Relaxed structures from a DFT study of Au on Si's site next to In on Si's site in Si (Fd-3m)

They can include metastable forms and reference structures, such as a clean host or a free molecule. Learned potentials proposed many of the starting structures, and made any amorphous part.

A periodic cell (AuInSi214, charge +1, net moment 1 μB), relaxed in HSE06:
216
Lattice="16.3327 0 0 0 0 16.3327 0 -16.3327 0" pbc="T T T"
Si 0.679 -15.655 0.695
Si 11.558 -15.661 0.691
Si 6.125 -15.649 0.681
Si 3.406 -12.928 0.682
Si 8.843 -12.932 0.673
Si 14.291 -12.932 0.685
Si 0.686 -10.211 0.677
Si 6.125 -10.209 0.676
Si 11.565 -10.211 0.678
Si 3.403 -7.49 0.676
Si 8.845 -7.488 0.682
Si 14.285 -7.499 0.693
Si 0.672 -4.784 0.701
Si 6.123 -4.768 0.68
Si 11.563 -4.77 0.69
Si 14.277 -2.056 0.703
Si 3.403 -2.045 0.69
Si 8.836 -2.047 0.694
Si 4.766 -14.289 2.039
Si 10.202 -14.286 2.039
Si 15.65 -14.29 2.048
Si 2.045 -11.568 2.039
Si 7.489 -11.567 2.036
Si 12.927 -11.565 2.041
Si 15.653 -8.852 2.037
Si 4.768 -8.846 2.037
Si 10.209 -8.846 2.042
Si 2.048 -6.134 2.045
Si 7.487 -6.125 2.043
Si 12.929 -6.126 2.049
Si 4.77 -3.406 2.045
Si 10.207 -3.404 2.05
Si 2.044 -0.683 2.049
Si 7.483 -0.68 2.04
Si 15.65 -3.411 2.054
Si 12.922 -0.683 2.053
Si 3.408 -15.65 3.399
Si 8.846 -15.651 3.395
Si 14.287 -15.651 3.404
Si 0.682 -12.924 3.398
Si 6.129 -12.927 3.396
Si 11.564 -12.927 3.397
Si 3.406 -10.204 3.396
Si 8.847 -10.207 3.4
Si 14.287 -10.195 3.392
Si 0.681 -7.489 3.395
Si 6.126 -7.485 3.401
Si 11.567 -7.485 3.406
Si 3.406 -4.768 3.401
Si 8.848 -4.765 3.407
Si 14.288 -4.766 3.414
Si 0.681 -2.045 3.405
Si 6.138 -2.045 3.396
Si 11.566 -2.044 3.415
Si 15.655 -11.544 4.738
Si 4.788 -0.677 4.742
Si 2.045 -14.287 4.755
Si 7.495 -14.283 4.753
Si 12.924 -14.286 4.757
Si 4.771 -11.562 4.753
Si 10.211 -11.564 4.762
Si 2.05 -8.834 4.751
Si 7.489 -8.843 4.762
Si 12.931 -8.84 4.766
Si 4.769 -6.121 4.764
Si 10.212 -6.121 4.768
Si 15.654 -6.133 4.76
Si 2.046 -3.406 4.76
Si 7.493 -3.401 4.768
Si 12.935 -3.397 4.778
Si 10.198 -0.678 4.761
Si 15.652 -0.679 4.759
Si 6.144 -15.653 6.108
Si 0.681 -15.648 6.11
Si 11.557 -15.646 6.114
Si 3.408 -12.923 6.11
Si 8.85 -12.925 6.12
Si 14.283 -12.89 6.082
Si 0.678 -10.181 6.1
Si 6.128 -10.205 6.12
Si 11.569 -10.2 6.122
Si 3.407 -7.482 6.121
Si 8.85 -7.481 6.124
Si 14.291 -7.479 6.13
Si 0.686 -4.774 6.115
Si 6.131 -4.762 6.125
Si 11.572 -4.759 6.133
Si 3.44 -2.046 6.087
Si 8.851 -2.04 6.133
Si 14.301 -2.03 6.136
Si 15.652 -14.236 7.42
Si 2.059 -11.526 7.443
Si 2.092 -0.674 7.426
Si 4.793 -14.273 7.455
Si 10.205 -14.287 7.485
Si 7.493 -11.56 7.48
Si 12.928 -11.562 7.483
Si 4.773 -8.838 7.48
Si 10.212 -8.838 7.485
Si 15.654 -8.842 7.484
Si 2.046 -6.126 7.486
Si 7.494 -6.118 7.486
Si 12.938 -6.111 7.495
Si 4.769 -3.402 7.485
Si 10.22 -3.393 7.496
Si 15.669 -3.405 7.481
Si 7.486 -0.678 7.488
Si 12.926 -0.662 7.478
Si 3.439 -15.659 8.796
Si 8.847 -15.65 8.847
Si 14.214 -15.487 8.752
Si 0.664 -12.867 8.773
Si 6.135 -12.924 8.84
Si 11.536 -12.895 8.843
Si 3.409 -10.195 8.839
Si 8.844 -10.192 8.843
Si 14.287 -10.201 8.843
Si 0.682 -7.484 8.846
Si 6.14 -7.487 8.843
Si 11.571 -7.478 8.848
Si 3.436 -4.794 8.845
Si 8.852 -4.757 8.85
Si 0.846 -2.12 8.757
Si 6.123 -2.04 8.849
Si 14.302 -4.749 8.861
Si 11.585 -2.029 8.861
Si 2.118 -14.174 10.044
Si 7.487 -14.288 10.206
Si 12.881 -14.25 10.205
Si 15.66 -11.557 10.201
Si 4.783 -11.549 10.192
Si 10.188 -11.549 10.21
Si 2.045 -8.843 10.205
Si 7.489 -8.843 10.206
Si 12.929 -8.843 10.208
Si 4.784 -6.143 10.211
Si 10.2 -6.13 10.211
Si 15.652 -6.129 10.21
Si 2.082 -3.451 10.212
Si 7.485 -3.4 10.209
Si 12.921 -3.412 10.231
Si 4.762 -0.67 10.209
Si 10.204 -0.68 10.21
In 15.609 -0.717 10.185
Si 3.416 -12.912 11.549
Si 14.299 -12.94 11.541
Si 6.127 -15.65 11.568
Si 11.563 -15.656 11.571
Si 8.844 -12.928 11.569
Si 0.682 -10.201 11.566
Si 6.132 -10.2 11.568
Si 11.572 -10.21 11.564
Si 3.406 -7.489 11.57
Si 8.845 -7.489 11.57
Si 14.288 -7.487 11.571
Si 0.676 -4.773 11.573
Si 6.124 -4.763 11.567
Si 11.555 -4.777 11.576
Si 3.392 -2.04 11.554
Si 8.846 -2.043 11.572
Au 0.924 -15.457 11.694
Si 14.204 -2.134 11.737
Si 4.753 -14.297 12.916
Si 10.203 -14.293 12.929
Si 2.041 -11.57 12.916
Si 7.479 -11.573 12.929
Si 12.936 -11.574 12.936
Si 4.763 -8.852 12.929
Si 10.206 -8.854 12.933
Si 15.652 -8.846 12.929
Si 2.041 -6.131 12.931
Si 7.482 -6.128 12.934
Si 12.922 -6.135 12.936
Si 4.761 -3.401 12.941
Si 10.199 -3.408 12.935
Si 7.485 -0.68 12.93
Si 15.579 -14.279 13.016
Si 15.64 -3.47 12.987
Si 12.869 -0.693 12.982
Si 2.048 -0.784 13.052
Si 8.842 -15.652 14.293
Si 14.259 -15.696 14.329
Si 3.401 -15.649 14.303
Si 0.696 -12.934 14.296
Si 6.112 -12.935 14.284
Si 11.569 -12.937 14.287
Si 3.402 -10.215 14.287
Si 8.842 -10.214 14.289
Si 14.294 -10.208 14.289
Si 0.681 -7.491 14.294
Si 6.123 -7.491 14.29
Si 11.563 -7.494 14.294
Si 3.399 -4.769 14.292
Si 8.841 -4.77 14.295
Si 14.278 -4.81 14.334
Si 11.526 -2.053 14.332
Si 6.126 -2.041 14.292
Si 0.64 -2.103 14.355
Si 7.478 -14.29 15.645
Si 4.762 -11.571 15.648
Si 10.207 -11.571 15.648
Si 2.044 -8.853 15.647
Si 2.04 -14.297 15.669
Si 12.915 -14.286 15.671
Si 15.644 -11.569 15.656
Si 12.927 -8.851 15.655
Si 7.487 -8.849 15.651
Si 15.652 -6.153 15.677
Si 4.765 -6.129 15.651
Si 10.206 -6.128 15.656
Si 2.051 -3.435 15.688
Si 7.484 -3.407 15.656
Si 12.922 -3.411 15.664
Si 4.77 -0.691 15.663
Si 10.182 -0.681 15.675
Si 15.643 -0.694 15.691

A periodic cell (AuInSi214, net moment 2 μB), relaxed in HSE06:
216
Lattice="16.3327 0 0 0 0 16.3327 0 -16.3327 0" pbc="T T T"
Si 6.122 -15.653 0.672
Si 0.681 -15.649 0.675
Si 11.563 -15.648 0.677
Si 3.403 -12.933 0.672
Si 8.846 -12.929 0.679
Si 14.287 -12.915 0.672
Si 0.682 -10.211 0.677
Si 6.126 -10.209 0.679
Si 11.569 -10.204 0.684
Si 3.407 -7.491 0.678
Si 8.851 -7.487 0.684
Si 14.293 -7.481 0.69
Si 0.683 -4.765 0.681
Si 6.14 -4.768 0.672
Si 11.574 -4.762 0.69
Si 3.406 -2.041 0.676
Si 8.845 -2.041 0.677
Si 14.29 -2.039 0.681
Si 4.765 -14.29 2.034
Si 10.209 -14.285 2.041
Si 15.654 -14.267 2.017
Si 2.047 -11.565 2.031
Si 7.488 -11.567 2.041
Si 12.931 -11.559 2.045
Si 15.657 -8.851 2.037
Si 4.77 -8.846 2.041
Si 10.214 -8.841 2.047
Si 2.048 -6.128 2.035
Si 7.496 -6.124 2.045
Si 4.788 -3.401 2.017
Si 10.204 -3.398 2.037
Si 15.655 -3.4 2.039
Si 2.042 -0.68 2.037
Si 7.49 -0.675 2.031
Si 12.926 -0.674 2.035
Si 12.941 -6.114 2.058
Si 3.404 -15.651 3.395
Si 8.845 -15.648 3.397
Si 14.287 -15.614 3.363
Si 0.679 -12.913 3.386
Si 6.125 -12.93 3.397
Si 11.569 -12.921 3.401
Si 3.407 -10.21 3.397
Si 8.851 -10.204 3.401
Si 14.293 -10.198 3.407
Si 0.687 -7.495 3.393
Si 6.134 -7.487 3.401
Si 11.577 -7.479 3.409
Si 3.441 -4.768 3.363
Si 8.857 -4.762 3.407
Si 14.307 -4.749 3.422
Si 0.682 -2.04 3.398
Si 6.142 -2.043 3.386
Si 11.561 -2.036 3.393
Si 2.048 -14.267 4.739
Si 2.096 -3.407 4.708
Si 4.789 -0.675 4.739
Si 15.648 -0.627 4.708
Si 7.488 -14.285 4.759
Si 12.927 -14.283 4.76
Si 4.77 -11.567 4.759
Si 10.212 -11.559 4.764
Si 15.653 -11.564 4.761
Si 2.048 -8.853 4.759
Si 7.496 -8.843 4.764
Si 12.941 -8.83 4.774
Si 4.772 -6.128 4.76
Si 10.225 -6.114 4.774
Si 15.681 -6.125 4.763
Si 7.491 -3.402 4.762
Si 12.93 -3.374 4.763
Si 10.202 -0.674 4.759
Si 0.845 -4.838 6.05
Si 0.668 -15.617 6.083
Si 6.13 -15.65 6.119
Si 11.531 -15.614 6.12
Si 3.405 -12.925 6.12
Si 8.84 -12.915 6.12
Si 14.289 -12.924 6.122
Si 0.683 -10.207 6.123
Si 6.14 -10.216 6.119
Si 11.574 -10.198 6.125
Si 3.441 -7.525 6.12
Si 8.857 -7.481 6.125
Si 14.307 -7.466 6.139
Si 6.13 -4.766 6.122
Si 11.589 -4.749 6.139
Si 3.438 -2.053 6.083
Si 8.848 -2.039 6.123
Si 14.217 -1.878 6.05
Si 2.1 -0.621 7.362
Si 4.772 -14.283 7.477
Si 10.184 -14.267 7.486
Si 15.65 -14.285 7.484
Si 2.043 -11.568 7.484
Si 7.487 -11.568 7.485
Si 12.928 -11.564 7.486
Si 4.788 -8.871 7.486
Si 10.204 -8.851 7.49
Si 15.655 -8.848 7.488
Si 2.096 -6.18 7.481
Si 7.491 -6.126 7.486
Si 12.93 -6.125 7.514
Si 4.77 -3.404 7.484
Si 10.207 -3.4 7.488
In 15.636 -3.42 7.469
Si 7.486 -0.679 7.484
Si 12.875 -0.627 7.481
Si 3.404 -15.651 8.83
Si 8.843 -15.649 8.846
Si 14.251 -15.618 8.835
Si 0.679 -12.928 8.844
Si 6.127 -12.928 8.845
Si 11.553 -12.913 8.844
Si 3.406 -10.212 8.846
Si 8.845 -10.211 8.847
Si 14.29 -10.207 8.849
Si 0.682 -7.49 8.848
Si 6.142 -7.502 8.844
Si 3.438 -4.805 8.835
Si 8.848 -4.765 8.849
Si 6.128 -2.044 8.844
Si 11.565 -2.04 8.848
Si 11.561 -7.495 8.852
Si 14.217 -4.838 9.01
Au 0.895 -1.828 9.06
Si 2.031 -14.302 10.197
Si 7.478 -14.295 10.208
Si 12.906 -14.267 10.214
Si 4.76 -11.577 10.207
Si 10.198 -11.565 10.213
Si 15.651 -11.569 10.208
Si 2.042 -8.851 10.208
Si 7.49 -8.857 10.213
Si 12.926 -8.853 10.214
Si 4.789 -6.149 10.213
Si 10.202 -6.128 10.214
Si 7.486 -3.404 10.208
Si 4.753 -0.691 10.196
Si 10.204 -0.68 10.208
Si 15.648 -6.18 10.261
Si 2.1 -3.526 10.266
Si 12.875 -3.407 10.261
Si 15.53 -0.622 10.265
Si 0.665 -15.65 11.57
Si 6.112 -15.659 11.561
Si 11.562 -15.651 11.57
Si 3.396 -12.942 11.561
Si 8.839 -12.933 11.568
Si 14.286 -12.925 11.571
Si 0.681 -10.212 11.571
Si 6.122 -10.215 11.568
Si 11.563 -10.21 11.573
Si 3.404 -7.492 11.57
Si 8.845 -7.491 11.573
Si 14.287 -7.525 11.607
Si 0.668 -4.805 11.603
Si 6.13 -4.769 11.571
Si 11.531 -4.768 11.607
Si 3.404 -2.058 11.57
Si 14.251 -2.053 11.603
Si 8.843 -2.041 11.571
Si 4.759 -14.296 12.924
Si 10.201 -14.29 12.93
Si 15.644 -14.283 12.938
Si 2.042 -11.577 12.925
Si 7.484 -11.571 12.931
Si 12.926 -11.567 12.935
Si 4.765 -8.854 12.93
Si 10.209 -8.846 12.935
Si 7.488 -6.129 12.935
Si 12.927 -6.128 12.937
Si 4.772 -3.411 12.938
Si 15.65 -3.404 12.936
Si 2.031 -0.691 12.919
Si 7.478 -0.68 12.925
Si 15.654 -8.871 12.954
Si 2.048 -6.149 12.954
Si 10.184 -3.401 12.954
Si 12.906 -0.674 12.954
Si 3.396 -15.659 14.278
Si 8.839 -15.653 14.287
Si 14.286 -15.65 14.296
Si 0.68 -12.928 14.293
Si 6.121 -12.934 14.286
Si 11.564 -12.93 14.29
Si 3.403 -10.215 14.287
Si 8.846 -10.209 14.292
Si 14.287 -10.216 14.305
Si 0.679 -7.502 14.307
Si 6.125 -7.491 14.29
Si 11.569 -7.487 14.299
Si 3.405 -4.768 14.296
Si 8.84 -4.768 14.305
Si 14.289 -4.766 14.296
Si 0.679 -2.044 14.293
Si 6.127 -2.043 14.293
Si 11.553 -2.043 14.307
Si 2.042 -14.295 15.644
Si 7.484 -14.29 15.649
Si 4.765 -11.572 15.649
Si 4.76 -0.68 15.644
Si 12.926 -14.285 15.653
Si 10.208 -11.567 15.654
Si 15.653 -11.568 15.652
Si 2.047 -8.857 15.656
Si 7.488 -8.847 15.654
Si 12.931 -8.843 15.661
Si 4.77 -6.129 15.653
Si 10.212 -6.124 15.661
Si 15.653 -6.126 15.656
Si 2.043 -3.404 15.652
Si 7.487 -3.403 15.652
Si 12.928 -3.402 15.656
Si 10.198 -0.675 15.655
Si 15.651 -0.68 15.652

A periodic cell (AuInSi214, charge -2), relaxed in HSE06:
216
Lattice="16.3327 0 0 0 0 16.3327 0 -16.3327 0" pbc="T T T"
Si 0.68 -15.652 0.673
Si 6.118 -15.655 0.667
Si 11.563 -15.647 0.677
Si 3.4 -12.937 0.667
Si 8.845 -12.93 0.677
Si 14.286 -12.914 0.672
Si 0.682 -10.207 0.68
Si 6.125 -10.21 0.677
Si 11.57 -10.203 0.685
Si 3.408 -7.492 0.677
Si 8.852 -7.485 0.685
Si 14.295 -7.476 0.693
Si 0.684 -4.763 0.679
Si 6.141 -4.768 0.672
Si 11.579 -4.76 0.693
Si 3.403 -2.042 0.673
Si 8.848 -2.041 0.68
Si 14.292 -2.039 0.679
Si 4.762 -14.293 2.03
Si 10.21 -14.284 2.043
Si 15.654 -14.266 2.016
Si 2.047 -11.56 2.023
Si 7.488 -11.567 2.041
Si 12.934 -11.557 2.047
Si 4.771 -8.845 2.043
Si 10.216 -8.839 2.049
Si 15.66 -8.846 2.042
Si 2.05 -6.127 2.035
Si 7.498 -6.121 2.047
Si 4.789 -3.401 2.016
Si 10.209 -3.395 2.042
Si 15.659 -3.396 2.043
Si 2.042 -0.681 2.039
Si 7.495 -0.675 2.023
Si 12.928 -0.672 2.035
Si 12.947 -6.108 2.065
Si 3.406 -15.649 3.395
Si 8.844 -15.647 3.395
Si 14.291 -15.617 3.365
Si 0.684 -12.903 3.375
Si 6.123 -12.932 3.395
Si 11.571 -12.92 3.404
Si 3.408 -10.211 3.395
Si 8.852 -10.203 3.402
Si 14.295 -10.195 3.412
Si 0.686 -7.488 3.4
Si 6.135 -7.484 3.404
Si 11.58 -7.475 3.413
Si 3.438 -4.764 3.365
Si 8.86 -4.76 3.412
Si 14.312 -4.743 3.432
Si 0.684 -2.039 3.409
Si 6.152 -2.039 3.375
Si 11.567 -2.036 3.4
Si 2.039 -14.256 4.725
Si 2.106 -3.403 4.719
Si 4.799 -0.683 4.725
Si 15.652 -0.616 4.719
Si 7.487 -14.286 4.76
Si 12.929 -14.284 4.762
Si 4.769 -11.568 4.76
Si 10.215 -11.557 4.766
Si 15.653 -11.567 4.763
Si 2.05 -8.853 4.761
Si 7.498 -8.84 4.766
Si 12.947 -8.823 4.78
Si 4.771 -6.126 4.762
Si 10.232 -6.108 4.78
Si 15.696 -6.111 4.777
Si 7.488 -3.402 4.763
Si 12.944 -3.359 4.777
Si 10.202 -0.672 4.761
Si 0.705 -15.614 6.075
Si 6.125 -15.649 6.116
Si 11.532 -15.617 6.124
Si 3.406 -12.93 6.116
Si 8.839 -12.914 6.119
Si 14.298 -12.935 6.131
Si 0.684 -10.208 6.125
Si 6.141 -10.216 6.119
Si 11.579 -10.195 6.128
Si 3.439 -7.523 6.124
Si 8.86 -7.476 6.128
Si 14.312 -7.455 6.145
Si 0.839 -4.814 6.074
Si 6.12 -4.757 6.131
Si 11.6 -4.743 6.145
Si 3.442 -2.017 6.075
Si 8.847 -2.039 6.125
Si 14.241 -1.883 6.074
Si 2.054 -0.668 7.358
Si 4.767 -14.288 7.485
Si 10.183 -14.266 7.487
Si 15.653 -14.312 7.485
Si 2.041 -11.577 7.484
Si 7.49 -11.565 7.487
Si 12.93 -11.567 7.486
Si 4.789 -8.872 7.487
Si 10.209 -8.846 7.493
Si 15.659 -8.845 7.492
Si 2.106 -6.169 7.485
Si 7.488 -6.125 7.486
Si 12.944 -6.111 7.529
Si 4.743 -3.402 7.486
Si 10.21 -3.396 7.492
In 15.701 -3.354 7.535
Si 7.478 -0.681 7.484
Si 12.885 -0.616 7.485
Si 3.381 -15.674 8.788
Si 8.84 -15.652 8.845
Si 0.676 -12.943 8.842
Si 6.128 -12.927 8.837
Si 11.543 -12.903 8.849
Si 3.403 -10.215 8.845
Si 8.848 -10.208 8.847
Si 14.292 -10.208 8.849
Si 0.684 -7.479 8.849
Si 6.152 -7.513 8.849
Si 8.847 -4.763 8.849
Si 6.112 -2.046 8.842
Si 11.576 -2.039 8.849
Si 14.242 -15.614 8.87
Si 11.567 -7.488 8.852
Si 3.442 -4.813 8.871
Si 14.241 -4.814 9.005
Au 0.939 -1.784 9.104
Si 2.022 -14.335 10.187
Si 7.47 -14.3 10.206
Si 12.892 -14.257 10.204
Si 4.755 -11.585 10.206
Si 10.191 -11.561 10.213
Si 15.652 -11.577 10.206
Si 7.495 -8.864 10.213
Si 12.928 -8.853 10.216
Si 2.042 -8.849 10.207
Si 4.799 -6.163 10.204
Si 10.202 -6.127 10.216
Si 2.053 -3.53 10.218
Si 7.478 -3.403 10.206
Si 4.72 -0.7 10.187
Si 10.206 -0.681 10.207
Si 15.525 -0.67 10.218
Si 15.652 -6.17 10.272
Si 12.885 -3.403 10.272
Si 0.622 -15.675 11.546
Si 6.096 -15.673 11.548
Si 3.382 -12.959 11.548
Si 3.381 -2.1 11.546
Si 11.563 -15.649 11.572
Si 8.834 -12.937 11.565
Si 14.283 -12.93 11.571
Si 0.68 -10.215 11.569
Si 6.118 -10.221 11.565
Si 11.563 -10.211 11.573
Si 3.406 -7.493 11.572
Si 8.844 -7.492 11.573
Si 14.291 -7.523 11.604
Si 0.705 -4.813 11.607
Si 6.125 -4.772 11.571
Si 11.532 -4.764 11.604
Si 8.84 -2.043 11.569
Si 14.242 -2.017 11.607
Si 4.752 -14.303 12.917
Si 10.198 -14.293 12.928
Si 15.653 -14.289 12.932
Si 2.04 -11.585 12.921
Si 7.48 -11.575 12.929
Si 12.927 -11.568 12.934
Si 4.762 -8.857 12.928
Si 10.21 -8.845 12.937
Si 7.487 -6.128 12.934
Si 12.929 -6.126 12.937
Si 4.766 -3.402 12.932
Si 15.653 -3.402 12.908
Si 2.022 -0.7 12.885
Si 7.47 -0.682 12.921
Si 15.654 -8.872 12.955
Si 2.039 -6.163 12.964
Si 10.183 -3.401 12.955
Si 12.892 -0.683 12.964
Si 3.382 -15.673 14.261
Si 8.834 -15.655 14.284
Si 14.283 -15.649 14.29
Si 0.672 -12.928 14.293
Si 6.116 -12.939 14.281
Si 11.563 -12.932 14.289
Si 3.4 -10.221 14.284
Si 8.845 -10.21 14.29
Si 14.286 -10.216 14.306
Si 0.684 -7.513 14.317
Si 6.123 -7.492 14.289
Si 11.571 -7.484 14.3
Si 3.406 -4.772 14.291
Si 8.839 -4.769 14.306
Si 14.298 -4.757 14.285
Si 6.127 -2.051 14.293
Si 0.676 -2.046 14.277
Si 11.543 -2.039 14.317
Si 2.04 -14.3 15.636
Si 7.48 -14.291 15.646
Si 4.764 -11.575 15.646
Si 2.041 -3.403 15.644
Si 4.755 -0.682 15.636
Si 15.652 -0.681 15.644
Si 12.928 -14.286 15.652
Si 10.208 -11.567 15.654
Si 15.654 -11.565 15.655
Si 2.047 -8.864 15.66
Si 7.488 -8.847 15.654
Si 12.934 -8.841 15.663
Si 4.769 -6.127 15.652
Si 10.215 -6.122 15.663
Si 15.653 -6.125 15.653
Si 7.49 -3.401 15.656
Si 12.93 -3.402 15.653
Si 10.191 -0.675 15.66
